Relaxed structures from a DFT study of these cases:
- bis(cyclopentadienyl)ruthenium adsorbed on a full inhibitor layer of acetylacetone (enol) (bound by Hacac → C5H7O2* + ½ H2; 2.5 per nm²) on bare Ru(0001)
- the reaction RuCp2 → C10H9Ru* + H* (by C-H scission; RuCp2 = bis(cyclopentadienyl)ruthenium) at a full inhibitor layer of acetylacetone (enol) (bound by Hacac → C5H7O2* + ½ H2; 2.5 per nm²) on bare Ru(0001)
- the reaction [C5H6O2]H* + RuCp2 → [C5H6O2]Ru(C5H5)* + CpH (RuCp2 = bis(cyclopentadienyl)ruthenium) at a full inhibitor layer of acetylacetone (enol) (bound by Hacac → C5H7O2* + ½ H2; 2.5 per nm²) on bare Ru(0001)
- bis(cyclopentadienyl)ruthenium adsorbed on a full inhibitor layer of acetylacetone (enol) (bound by Hacac → C5H7O2* + ½ H2; 2.5 per nm²), less one molecule per cell, on bare Ru(0001)
- the reaction RuCp2 → C10H9Ru* + H* (by C-H scission; RuCp2 = bis(cyclopentadienyl)ruthenium) at a full inhibitor layer of acetylacetone (enol) (bound by Hacac → C5H7O2* + ½ H2; 2.5 per nm²), less one molecule per cell, on bare Ru(0001)
- the reaction [C5H6O2]H* + RuCp2 → [C5H6O2]Ru(C5H5)* + CpH (RuCp2 = bis(cyclopentadienyl)ruthenium) at a full inhibitor layer of acetylacetone (enol) (bound by Hacac → C5H7O2* + ½ H2; 2.5 per nm²), less one molecule per cell, on bare Ru(0001)

They can include metastable forms and reference structures, such as a clean host or a free molecule. Learned potentials proposed many of the starting structures, and made any amorphous part.

A slab (C30H38O8Ru101), relaxed in r2SCAN+rVV10 with the first 50 atoms held:
177
Lattice="13.485 0 0 -6.7425 11.6784 0 0 0 27.5" pbc="T T F"
Ru 0 1.557 6
Ru 2.697 1.557 6
Ru 5.394 1.557 6
Ru 8.091 1.557 6
Ru 10.788 1.557 6
Ru -1.349 3.893 6
Ru 1.348 3.893 6
Ru 4.045 3.893 6
Ru 6.742 3.893 6
Ru 9.439 3.893 6
Ru -2.697 6.229 6
Ru 0 6.229 6
Ru 2.697 6.229 6
Ru 5.394 6.229 6
Ru 8.091 6.229 6
Ru -4.046 8.564 6
Ru -1.349 8.564 6
Ru 1.348 8.564 6
Ru 4.045 8.564 6
Ru 6.742 8.564 6
Ru -5.394 10.9 6
Ru -2.697 10.9 6
Ru 0 10.9 6
Ru 2.697 10.9 6
Ru 5.394 10.9 6
Ru 1.348 0.779 8.126
Ru 4.045 0.779 8.126
Ru 6.742 0.779 8.126
Ru 9.439 0.779 8.126
Ru 12.136 0.779 8.126
Ru 0 3.114 8.126
Ru 2.697 3.114 8.126
Ru 5.394 3.114 8.126
Ru 8.091 3.114 8.126
Ru 10.788 3.114 8.126
Ru -1.349 5.45 8.126
Ru 1.348 5.45 8.126
Ru 4.045 5.45 8.126
Ru 6.742 5.45 8.126
Ru 9.439 5.45 8.126
Ru -2.697 7.786 8.126
Ru 0 7.786 8.126
Ru 2.697 7.786 8.126
Ru 5.394 7.786 8.126
Ru 8.091 7.786 8.126
Ru -4.046 10.121 8.126
Ru -1.349 10.121 8.126
Ru 1.348 10.121 8.126
Ru 4.045 10.121 8.126
Ru 6.742 10.121 8.126
Ru 0.001 1.552 10.243
Ru 2.682 1.557 10.241
Ru 5.399 1.56 10.243
Ru 1.356 3.898 10.241
Ru 2.709 6.218 10.247
Ru 5.395 6.224 10.238
Ru 1.35 8.574 10.247
Ru -2.694 10.893 10.246
Ru 0.014 10.913 10.242
Ru 2.714 10.903 10.227
Ru 5.381 10.901 10.249
Ru 10.786 1.549 10.257
Ru 8.101 1.551 10.263
Ru -1.344 3.893 10.252
Ru 4.031 3.898 10.253
Ru 6.75 3.894 10.255
Ru 9.443 3.896 10.258
Ru -2.704 6.227 10.253
Ru 0.011 6.218 10.26
Ru 8.097 6.235 10.259
Ru -4.047 8.555 10.25
Ru -1.348 8.567 10.251
Ru 4.045 8.558 10.266
Ru 6.742 8.558 10.276
Ru -5.4 10.899 10.256
Ru 1.318 0.777 12.316
Ru 4.03 0.796 12.282
Ru 6.702 0.787 12.295
Ru 12.139 0.777 12.279
Ru 2.725 3.045 12.336
Ru -0.008 3.106 12.271
Ru 5.416 3.125 12.251
Ru 8.092 3.117 12.321
Ru 10.847 3.105 12.277
Ru -1.327 5.43 12.274
Ru 6.748 5.425 12.273
Ru -2.65 7.781 12.304
Ru -0.01 7.782 12.255
Ru 2.673 7.814 12.299
Ru 5.367 7.766 12.318
Ru -4.017 10.125 12.281
Ru -1.344 10.132 12.263
Ru 1.308 10.105 12.319
Ru 4.053 10.131 12.283
Ru 6.694 10.128 12.324
Ru 9.477 5.431 12.357
Ru 1.309 5.459 12.366
Ru 8.074 7.788 12.376
Ru 9.494 0.809 12.478
Ru 4.1 5.388 12.462
H 6.473 10.613 14.143
H 3.929 0.935 14.155
C 3.427 1.983 14.187
O 6.769 0.68 14.41
O 1.358 0.86 14.405
C 4.819 5.881 14.446
O 2.567 7.605 14.408
O -2.825 7.777 14.434
C 8.168 9.099 14.366
O -4.14 9.845 14.446
C 9.402 1.748 14.454
O 8.301 2.65 14.514
C 3.474 5.415 14.538
C 9.712 5.595 14.533
C 0.996 5.793 14.544
C 2.324 6.292 14.456
C -3.924 7.015 14.464
O 5.044 7.289 14.525
C 8.276 7.682 14.532
H -3.401 9.108 14.533
C 0.778 10.093 14.454
C 1.041 11.495 14.455
C 9.126 0.349 14.578
H 7.501 2.026 14.582
H 11.012 3.214 14.58
H 6.88 5.172 14.606
H 4.094 7.659 14.579
H -0.255 9.836 14.705
H 4.132 2.578 14.771
H 0.234 6.524 14.808
C 6.964 9.836 14.829
C 2.164 1.727 14.889
H 3.3 4.426 14.936
H -2.785 5.299 14.882
H 1.516 9.431 14.895
H 0.861 4.809 14.985
H 8.905 5.024 14.982
H 7.432 7.16 14.962
H 3.144 11.377 14.996
C 10.611 2.338 15.115
C 5.914 5.116 15.13
H 6.19 9.139 15.137
H 11.419 1.607 15.178
H 5.661 4.057 15.19
H 7.231 10.529 15.631
C 1.871 2.392 16.121
H 10.34 2.688 16.12
H 6.067 5.507 16.146
H 2.47 3.261 16.363
H -4.119 11.226 16.585
H 4.805 10.334 16.66
O 0.23 0.92 16.96
C 0.939 2.002 17.064
H -5.028 8.769 17.082
H 11.553 1.183 17.477
C -4.348 10.828 17.563
C 4.988 10.705 17.66
C -4.854 9.541 17.816
C 11.29 0.383 18.162
C 0.718 2.879 18.27
H -0.328 3.204 18.278
H 1.354 3.763 18.258
H 10.205 0.425 18.351
Ru 7.086 11.071 18.442
H 5.401 8.804 18.739
C 5.301 9.879 18.753
C -4.282 11.554 18.806
H 2.827 0.882 18.927
H 0.881 2.32 19.194
C -5.137 9.459 19.218
C 12.117 0.394 19.429
H 7.943 8.6 19.73
C -4.751 10.695 19.831
C 5.544 10.737 19.879
H 12.219 1.252 20.08
H 5.822 10.414 20.872
H -4.815 10.932 20.882

A slab (C25H32O8Ru101), relaxed in r2SCAN+rVV10 with the first 50 atoms held:
166
Lattice="13.485 0 0 -6.7425 11.6784 0 0 0 27.5" pbc="T T F"
Ru 0 1.557 6
Ru 2.697 1.557 6
Ru 5.394 1.557 6
Ru 8.091 1.557 6
Ru 10.788 1.557 6
Ru -1.349 3.893 6
Ru 1.348 3.893 6
Ru 4.045 3.893 6
Ru 6.742 3.893 6
Ru 9.439 3.893 6
Ru -2.697 6.229 6
Ru 0 6.229 6
Ru 2.697 6.229 6
Ru 5.394 6.229 6
Ru 8.091 6.229 6
Ru -4.046 8.564 6
Ru -1.349 8.564 6
Ru 1.348 8.564 6
Ru 4.045 8.564 6
Ru 6.742 8.564 6
Ru -5.394 10.9 6
Ru -2.697 10.9 6
Ru 0 10.9 6
Ru 2.697 10.9 6
Ru 5.394 10.9 6
Ru 1.348 0.779 8.126
Ru 4.045 0.779 8.126
Ru 6.742 0.779 8.126
Ru 9.439 0.779 8.126
Ru 12.136 0.779 8.126
Ru 0 3.114 8.126
Ru 2.697 3.114 8.126
Ru 5.394 3.114 8.126
Ru 8.091 3.114 8.126
Ru 10.788 3.114 8.126
Ru -1.349 5.45 8.126
Ru 1.348 5.45 8.126
Ru 4.045 5.45 8.126
Ru 6.742 5.45 8.126
Ru 9.439 5.45 8.126
Ru -2.697 7.786 8.126
Ru 0 7.786 8.126
Ru 2.697 7.786 8.126
Ru 5.394 7.786 8.126
Ru 8.091 7.786 8.126
Ru -4.046 10.121 8.126
Ru -1.349 10.121 8.126
Ru 1.348 10.121 8.126
Ru 4.045 10.121 8.126
Ru 6.742 10.121 8.126
Ru 2.68 1.561 10.245
Ru 5.396 1.565 10.241
Ru 1.351 3.897 10.238
Ru -2.707 6.225 10.249
Ru 2.708 6.221 10.246
Ru 5.398 6.223 10.239
Ru 1.348 8.576 10.245
Ru -2.697 10.898 10.248
Ru 0.013 10.914 10.238
Ru 2.713 10.904 10.222
Ru 10.786 1.55 10.258
Ru 0.007 1.554 10.265
Ru 8.103 1.551 10.262
Ru -1.339 3.884 10.26
Ru 4.027 3.902 10.256
Ru 6.751 3.897 10.257
Ru 9.442 3.896 10.258
Ru 0.009 6.217 10.256
Ru 8.091 6.238 10.253
Ru -4.049 8.55 10.251
Ru -1.348 8.566 10.255
Ru 4.047 8.559 10.263
Ru 6.748 8.565 10.27
Ru -5.402 10.904 10.251
Ru 5.381 10.906 10.251
Ru 1.321 0.745 12.35
Ru 4.034 0.801 12.28
Ru 6.693 0.791 12.285
Ru 12.145 0.771 12.292
Ru -0.001 3.11 12.294
Ru 2.723 3.053 12.332
Ru 5.412 3.137 12.252
Ru 8.093 3.113 12.323
Ru 10.841 3.1 12.282
Ru -1.329 5.419 12.271
Ru 6.75 5.429 12.279
Ru 1.314 5.486 12.348
Ru -2.652 7.769 12.294
Ru -0.005 7.765 12.261
Ru 2.69 7.838 12.286
Ru 5.387 7.778 12.313
Ru -4.027 10.109 12.268
Ru -1.344 10.135 12.264
Ru 1.293 10.111 12.31
Ru 4.072 10.139 12.282
Ru 6.682 10.135 12.286
Ru 9.478 5.421 12.351
Ru 8.063 7.825 12.436
Ru 9.487 0.801 12.475
Ru 4.095 5.402 12.47
H 4.005 1.118 14.224
C 3.468 2.122 14.189
O 6.699 0.674 14.397
C 4.816 5.918 14.449
C 0.968 6.105 14.445
C 2.35 6.469 14.435
O -2.768 7.705 14.421
O 2.674 7.761 14.4
C 8.184 8.977 14.395
O -4.123 9.749 14.376
C 0.655 10.073 14.415
C 0.953 11.469 14.435
O 1.626 0.7 14.512
C 9.352 1.689 14.469
O 8.272 2.619 14.509
C 3.444 5.525 14.539
C 9.788 5.513 14.521
C -3.858 6.929 14.471
O 5.105 7.313 14.494
H -3.374 9.041 14.491
C 9.049 0.295 14.563
H 7.457 2.02 14.578
H 6.84 5.124 14.643
C 8.335 7.571 14.577
H 4.172 7.73 14.569
H -0.394 9.845 14.642
H 6.814 10.683 14.562
H 4.105 2.819 14.734
H 10.986 3.105 14.665
H 0.296 6.941 14.668
C 2.15 1.889 14.766
H -2.7 5.213 14.836
H 0.667 5.179 14.921
H 1.363 9.387 14.871
H 3.23 4.56 14.969
H 8.992 4.933 14.979
H 7.522 7.028 15.037
C 7.06 9.726 15.047
H 3.049 11.308 14.989
H 6.162 9.119 15.115
C 10.549 2.235 15.177
C 5.871 5.123 15.163
H 11.331 1.481 15.261
H 5.576 4.078 15.251
C 1.431 2.774 15.589
H 1.754 3.796 15.697
H 7.326 9.916 16.143
H -2.234 11.152 16.053
H 10.252 2.568 16.179
H -1.061 3.985 16.244
H 6.03 5.533 16.169
C 0.338 2.357 16.362
Ru -5.05 11.457 16.529
O 0.061 1.137 16.616
C -2.97 11.149 16.847
C -0.524 3.411 17.002
H -3.577 9.005 16.969
C -3.679 10.019 17.33
H 3.646 1.646 17.428
H 0.103 4.12 17.548
C 3.302 0.632 17.563
H -1.238 2.959 17.689
C -4.601 10.462 18.349
C 2.302 0.194 18.496
H -5.287 9.84 18.901
H 1.73 0.828 19.157

A slab (C25H31O6Ru101), relaxed in r2SCAN+rVV10 with the first 50 atoms held:
163
Lattice="13.485 0 0 -6.7425 11.6784 0 0 0 27.5" pbc="T T F"
Ru 0 1.557 6
Ru 2.697 1.557 6
Ru 5.394 1.557 6
Ru 8.091 1.557 6
Ru 10.788 1.557 6
Ru -1.349 3.893 6
Ru 1.348 3.893 6
Ru 4.045 3.893 6
Ru 6.742 3.893 6
Ru 9.439 3.893 6
Ru -2.697 6.229 6
Ru 0 6.229 6
Ru 2.697 6.229 6
Ru 5.394 6.229 6
Ru 8.091 6.229 6
Ru -4.046 8.564 6
Ru -1.349 8.564 6
Ru 1.348 8.564 6
Ru 4.045 8.564 6
Ru 6.742 8.564 6
Ru -5.394 10.9 6
Ru -2.697 10.9 6
Ru 0 10.9 6
Ru 2.697 10.9 6
Ru 5.394 10.9 6
Ru 1.348 0.779 8.126
Ru 4.045 0.779 8.126
Ru 6.742 0.779 8.126
Ru 9.439 0.779 8.126
Ru 12.136 0.779 8.126
Ru 0 3.114 8.126
Ru 2.697 3.114 8.126
Ru 5.394 3.114 8.126
Ru 8.091 3.114 8.126
Ru 10.788 3.114 8.126
Ru -1.349 5.45 8.126
Ru 1.348 5.45 8.126
Ru 4.045 5.45 8.126
Ru 6.742 5.45 8.126
Ru 9.439 5.45 8.126
Ru -2.697 7.786 8.126
Ru 0 7.786 8.126
Ru 2.697 7.786 8.126
Ru 5.394 7.786 8.126
Ru 8.091 7.786 8.126
Ru -4.046 10.121 8.126
Ru -1.349 10.121 8.126
Ru 1.348 10.121 8.126
Ru 4.045 10.121 8.126
Ru 6.742 10.121 8.126
Ru -1.344 3.894 10.246
Ru 1.357 3.897 10.243
Ru 4.044 3.894 10.24
Ru 2.707 6.221 10.245
Ru 5.398 6.227 10.239
Ru -1.353 8.569 10.247
Ru 1.352 8.572 10.247
Ru -5.399 10.902 10.248
Ru 0.011 10.913 10.242
Ru 2.714 10.904 10.226
Ru 0.003 1.553 10.255
Ru 2.692 1.556 10.253
Ru 5.392 1.563 10.257
Ru 8.099 1.55 10.262
Ru 10.786 1.553 10.251
Ru 6.746 3.892 10.254
Ru 9.439 3.899 10.256
Ru -2.71 6.229 10.251
Ru 0.008 6.218 10.258
Ru 8.091 6.241 10.26
Ru -4.054 8.559 10.256
Ru 4.044 8.558 10.274
Ru 6.743 8.565 10.279
Ru -2.704 10.905 10.253
Ru 5.382 10.904 10.258
Ru 1.321 0.81 12.291
Ru 4.024 0.813 12.305
Ru 6.699 0.78 12.295
Ru 12.164 0.775 12.291
Ru 0.012 3.087 12.285
Ru 2.698 3.088 12.277
Ru 5.381 3.105 12.267
Ru 8.092 3.11 12.321
Ru 10.84 3.106 12.276
Ru -1.332 5.434 12.271
Ru 6.749 5.425 12.278
Ru -2.655 7.78 12.297
Ru -0.014 7.79 12.251
Ru 2.671 7.806 12.305
Ru 5.374 7.773 12.328
Ru -4.038 10.139 12.295
Ru -1.349 10.129 12.259
Ru 1.308 10.1 12.319
Ru 4.067 10.131 12.291
Ru 6.694 10.154 12.308
Ru 4.091 5.376 12.434
Ru 9.479 5.425 12.351
Ru 1.301 5.454 12.366
Ru 8.063 7.828 12.436
Ru 9.5 0.806 12.467
O 6.782 0.64 14.401
C 4.81 5.821 14.43
C 2.319 6.228 14.45
O 2.563 7.543 14.405
O -2.76 7.732 14.418
C 8.185 8.989 14.44
O -4.143 9.786 14.441
C 1.054 11.455 14.444
C 9.408 1.715 14.46
O 8.308 2.62 14.514
H 6.88 5.109 14.521
C 3.467 5.342 14.522
C 9.812 5.533 14.515
C 0.991 5.734 14.548
C -3.842 6.951 14.468
O 5.038 7.222 14.524
H -3.38 9.102 14.533
C 0.789 10.055 14.454
H 6.657 10.564 14.506
H 4.22 0.184 14.567
C 9.136 0.314 14.562
H 7.508 1.996 14.575
H 11.029 3.162 14.64
H 4.093 7.597 14.592
C 8.347 7.583 14.583
H -0.244 9.799 14.708
H -2.673 5.243 14.829
H 0.233 6.464 14.826
H 1.557 0.559 14.941
H 3.303 4.345 14.917
H 1.528 9.393 14.894
H 0.86 4.747 14.98
H 9.023 4.951 14.983
H 7.536 7.028 15.033
H 3.156 11.344 14.982
H 5.654 3.975 15.082
C 5.918 5.033 15.059
C 7.039 9.701 15.089
C 3.752 0.928 15.213
H 11.403 1.537 15.203
C 10.61 2.284 15.152
H 6.215 9.018 15.274
C 2.351 1.098 15.441
H 7.4 10.135 16.03
C 4.452 1.815 16.089
H 6.097 5.385 16.084
H 5.525 1.89 16.168
H 10.33 2.604 16.164
C 2.184 2.1 16.443
H 1.241 2.458 16.83
C 3.483 2.54 16.85
H -3.904 9.208 17.04
Ru 3.298 0.416 17.282
H 3.693 3.288 17.6
H -1.413 10.031 17.64
C -3.648 9.967 17.764
C -2.325 10.4 18.083
H -5.639 10.619 18.557
C -4.564 10.715 18.562
C -2.424 11.414 19.084
C -3.808 11.611 19.379
H 5.144 0.266 19.533
H 2.531 0.634 20.093

A slab (C25H31O6Ru101), relaxed in r2SCAN+rVV10 with the first 50 atoms held:
163
Lattice="13.485 0 0 -6.7425 11.6784 0 0 0 27.5" pbc="T T F"
Ru 0 1.557 6
Ru 2.697 1.557 6
Ru 5.394 1.557 6
Ru 8.091 1.557 6
Ru 10.788 1.557 6
Ru -1.349 3.893 6
Ru 1.348 3.893 6
Ru 4.045 3.893 6
Ru 6.742 3.893 6
Ru 9.439 3.893 6
Ru -2.697 6.229 6
Ru 0 6.229 6
Ru 2.697 6.229 6
Ru 5.394 6.229 6
Ru 8.091 6.229 6
Ru -4.046 8.564 6
Ru -1.349 8.564 6
Ru 1.348 8.564 6
Ru 4.045 8.564 6
Ru 6.742 8.564 6
Ru -5.394 10.9 6
Ru -2.697 10.9 6
Ru 0 10.9 6
Ru 2.697 10.9 6
Ru 5.394 10.9 6
Ru 1.348 0.779 8.126
Ru 4.045 0.779 8.126
Ru 6.742 0.779 8.126
Ru 9.439 0.779 8.126
Ru 12.136 0.779 8.126
Ru 0 3.114 8.126
Ru 2.697 3.114 8.126
Ru 5.394 3.114 8.126
Ru 8.091 3.114 8.126
Ru 10.788 3.114 8.126
Ru -1.349 5.45 8.126
Ru 1.348 5.45 8.126
Ru 4.045 5.45 8.126
Ru 6.742 5.45 8.126
Ru 9.439 5.45 8.126
Ru -2.697 7.786 8.126
Ru 0 7.786 8.126
Ru 2.697 7.786 8.126
Ru 5.394 7.786 8.126
Ru 8.091 7.786 8.126
Ru -4.046 10.121 8.126
Ru -1.349 10.121 8.126
Ru 1.348 10.121 8.126
Ru 4.045 10.121 8.126
Ru 6.742 10.121 8.126
Ru -1.345 3.894 10.246
Ru 1.356 3.897 10.242
Ru 4.044 3.895 10.241
Ru 2.707 6.221 10.245
Ru 5.397 6.227 10.238
Ru -1.353 8.569 10.247
Ru 1.352 8.572 10.247
Ru -5.399 10.902 10.25
Ru 0.011 10.913 10.243
Ru 2.714 10.904 10.227
Ru 0.003 1.553 10.254
Ru 2.692 1.555 10.252
Ru 5.392 1.562 10.255
Ru 8.099 1.551 10.262
Ru 10.787 1.553 10.252
Ru 6.746 3.892 10.253
Ru 9.439 3.898 10.256
Ru -2.71 6.229 10.252
Ru 0.007 6.219 10.258
Ru 8.092 6.241 10.261
Ru -4.053 8.559 10.256
Ru 4.044 8.558 10.274
Ru 6.743 8.565 10.28
Ru -2.703 10.906 10.252
Ru 5.382 10.904 10.258
Ru 1.325 0.811 12.291
Ru 4.023 0.813 12.298
Ru 6.696 0.779 12.297
Ru 12.164 0.775 12.291
Ru 0.011 3.086 12.284
Ru 2.7 3.084 12.277
Ru 5.379 3.102 12.267
Ru 8.09 3.111 12.321
Ru 10.84 3.107 12.277
Ru -1.332 5.434 12.271
Ru 6.748 5.424 12.278
Ru -2.654 7.781 12.298
Ru -0.013 7.79 12.252
Ru 2.672 7.805 12.305
Ru 5.373 7.772 12.328
Ru -4.036 10.143 12.299
Ru -1.351 10.131 12.259
Ru 1.308 10.1 12.319
Ru 4.066 10.13 12.29
Ru 6.694 10.155 12.313
Ru 4.09 5.376 12.432
Ru 9.478 5.426 12.352
Ru 1.301 5.454 12.364
Ru 8.065 7.822 12.425
Ru 9.498 0.806 12.464
O 6.782 0.639 14.405
C 4.81 5.816 14.429
C 2.319 6.225 14.45
O 2.562 7.539 14.404
O -2.768 7.733 14.419
C 8.187 9.003 14.444
C 1.057 11.458 14.446
C 9.404 1.723 14.458
O 8.301 2.623 14.512
H 6.88 5.103 14.52
C 3.467 5.339 14.52
C 9.794 5.539 14.517
C 0.992 5.73 14.546
C -3.854 6.957 14.467
O 5.04 7.218 14.525
H -3.38 9.102 14.539
O -4.139 9.792 14.451
C 0.802 10.057 14.458
H 6.651 10.577 14.47
C 9.138 0.323 14.562
H 7.502 1.997 14.576
H 11.025 3.174 14.624
H 4.095 7.594 14.593
C 8.338 7.597 14.578
H 4.204 0.164 14.684
H -0.227 9.792 14.717
H -2.693 5.246 14.838
H 0.233 6.458 14.826
H 1.546 0.64 14.949
H 3.304 4.34 14.913
H 1.548 9.402 14.895
H 0.862 4.742 14.976
H 9.001 4.961 14.983
H 7.52 7.045 15.02
H 3.161 11.357 14.983
C 10.606 2.3 15.143
H 5.653 3.969 15.08
C 5.918 5.027 15.057
C 7.035 9.723 15.069
H 11.4 1.554 15.202
C 3.742 0.923 15.31
H 6.212 9.041 15.264
C 2.341 1.158 15.471
H 7.39 10.181 16.001
H 6.097 5.378 16.083
C 4.442 1.811 16.185
H 10.327 2.631 16.151
H 5.513 1.852 16.302
C 2.174 2.198 16.435
H 1.232 2.608 16.769
C 3.473 2.598 16.883
H -3.923 9.278 17.145
Ru 3.175 0.497 17.37
H 3.683 3.363 17.616
C -3.771 10.059 17.875
H -1.54 10.176 18.019
C -2.507 10.534 18.339
H -5.858 10.67 18.421
C -4.794 10.799 18.544
C -2.748 11.566 19.297
C 2.582 0.052 19.423
H 4.748 0.446 19.831
H 2.079 0.754 20.071

A slab (C25H31O6Ru101), relaxed in r2SCAN+rVV10 with the first 50 atoms held:
163
Lattice="13.485 0 0 -6.7425 11.6784 0 0 0 27.5" pbc="T T F"
Ru 0 1.557 6
Ru 2.697 1.557 6
Ru 5.394 1.557 6
Ru 8.091 1.557 6
Ru 10.788 1.557 6
Ru -1.349 3.893 6
Ru 1.348 3.893 6
Ru 4.045 3.893 6
Ru 6.742 3.893 6
Ru 9.439 3.893 6
Ru -2.697 6.229 6
Ru 0 6.229 6
Ru 2.697 6.229 6
Ru 5.394 6.229 6
Ru 8.091 6.229 6
Ru -4.046 8.564 6
Ru -1.349 8.564 6
Ru 1.348 8.564 6
Ru 4.045 8.564 6
Ru 6.742 8.564 6
Ru -5.394 10.9 6
Ru -2.697 10.9 6
Ru 0 10.9 6
Ru 2.697 10.9 6
Ru 5.394 10.9 6
Ru 1.348 0.779 8.126
Ru 4.045 0.779 8.126
Ru 6.742 0.779 8.126
Ru 9.439 0.779 8.126
Ru 12.136 0.779 8.126
Ru 0 3.114 8.126
Ru 2.697 3.114 8.126
Ru 5.394 3.114 8.126
Ru 8.091 3.114 8.126
Ru 10.788 3.114 8.126
Ru -1.349 5.45 8.126
Ru 1.348 5.45 8.126
Ru 4.045 5.45 8.126
Ru 6.742 5.45 8.126
Ru 9.439 5.45 8.126
Ru -2.697 7.786 8.126
Ru 0 7.786 8.126
Ru 2.697 7.786 8.126
Ru 5.394 7.786 8.126
Ru 8.091 7.786 8.126
Ru -4.046 10.121 8.126
Ru -1.349 10.121 8.126
Ru 1.348 10.121 8.126
Ru 4.045 10.121 8.126
Ru 6.742 10.121 8.126
Ru 10.787 1.556 10.249
Ru -1.341 3.896 10.249
Ru 2.709 6.22 10.245
Ru 5.398 6.227 10.239
Ru -1.354 8.564 10.243
Ru 1.349 8.573 10.239
Ru -5.399 10.908 10.246
Ru -2.692 10.893 10.239
Ru 0.011 10.916 10.234
Ru 2.716 10.909 10.221
Ru 5.381 10.904 10.25
Ru 2.705 1.546 10.251
Ru -0.002 1.557 10.252
Ru 5.392 1.552 10.252
Ru 8.1 1.555 10.259
Ru 1.361 3.895 10.258
Ru 4.042 3.893 10.251
Ru 6.745 3.896 10.263
Ru 9.439 3.9 10.256
Ru -2.71 6.229 10.252
Ru 0.01 6.218 10.255
Ru 8.089 6.239 10.26
Ru -4.055 8.552 10.254
Ru 4.04 8.561 10.266
Ru 6.742 8.565 10.269
Ru -0.023 7.801 12.248
Ru 1.305 0.807 12.292
Ru 6.715 0.781 12.297
Ru 12.159 0.77 12.284
Ru -0.007 3.098 12.278
Ru 2.693 3.076 12.302
Ru 5.403 3.111 12.269
Ru 8.093 3.119 12.319
Ru 10.841 3.111 12.277
Ru -1.33 5.444 12.271
Ru 6.746 5.429 12.287
Ru -2.664 7.78 12.3
Ru 2.661 7.809 12.291
Ru 5.365 7.784 12.314
Ru -4.064 10.12 12.295
Ru -1.307 10.102 12.278
Ru 1.322 10.105 12.308
Ru 4.065 10.136 12.282
Ru 6.696 10.152 12.295
Ru 4.012 0.832 12.391
Ru 4.095 5.392 12.436
Ru 9.475 5.43 12.351
Ru 1.302 5.458 12.367
Ru 8.05 7.829 12.428
Ru 9.507 0.811 12.457
H -2.548 10.973 13.254
C 3.51 1.464 14.309
O 6.86 0.659 14.396
C 9.459 1.778 14.444
C 4.809 5.921 14.436
C 2.309 6.259 14.439
O 2.52 7.578 14.387
O -2.817 7.76 14.418
O -4.243 9.79 14.428
C 1.148 11.495 14.44
O 8.34 2.653 14.511
H 6.878 5.189 14.532
C 3.48 5.409 14.518
C 9.779 5.555 14.517
C 0.996 5.729 14.55
C -3.89 6.97 14.468
O 4.993 7.329 14.487
C 8.105 8.986 14.45
H -3.468 9.123 14.524
C 0.925 10.09 14.461
H 6.579 10.56 14.488
C 9.218 0.376 14.565
H 7.557 1.999 14.577
H 11.085 3.239 14.577
C 8.291 7.587 14.585
H 4.033 7.677 14.551
H 1.37 0.791 14.659
H -0.091 9.8 14.724
H -2.703 5.28 14.838
H 0.22 6.437 14.834
H 3.339 4.417 14.925
H 1.693 9.463 14.898
C 2.236 1.363 14.996
H 5.399 2.377 15.045
H 0.9 4.739 14.986
H 8.995 4.963 14.981
H 7.489 7.02 15.025
H 3.252 11.422 14.983
C 10.663 2.374 15.111
C 5.941 5.214 15.116
C 6.956 9.705 15.085
H 11.456 1.63 15.185
C 4.347 2.21 15.216
H 5.675 4.184 15.315
H 6.129 9.029 15.281
H -1.855 9.546 15.817
H 7.316 10.155 16.018
H 10.383 2.727 16.112
H 6.163 5.713 16.068
C 2.265 2.129 16.206
C 3.585 2.663 16.344
Ru 3.72 0.536 16.416
C -2.127 10.205 16.626
H 1.441 2.28 16.888
H -0.27 11.408 16.941
H 3.937 3.292 17.149
H -4.227 9.584 17.087
C -1.282 11.177 17.236
C -3.386 10.224 17.299
C 4.726 0.12 18.29
C -3.32 11.211 18.327
H 5.087 0.902 18.94
H -4.11 11.465 19.016
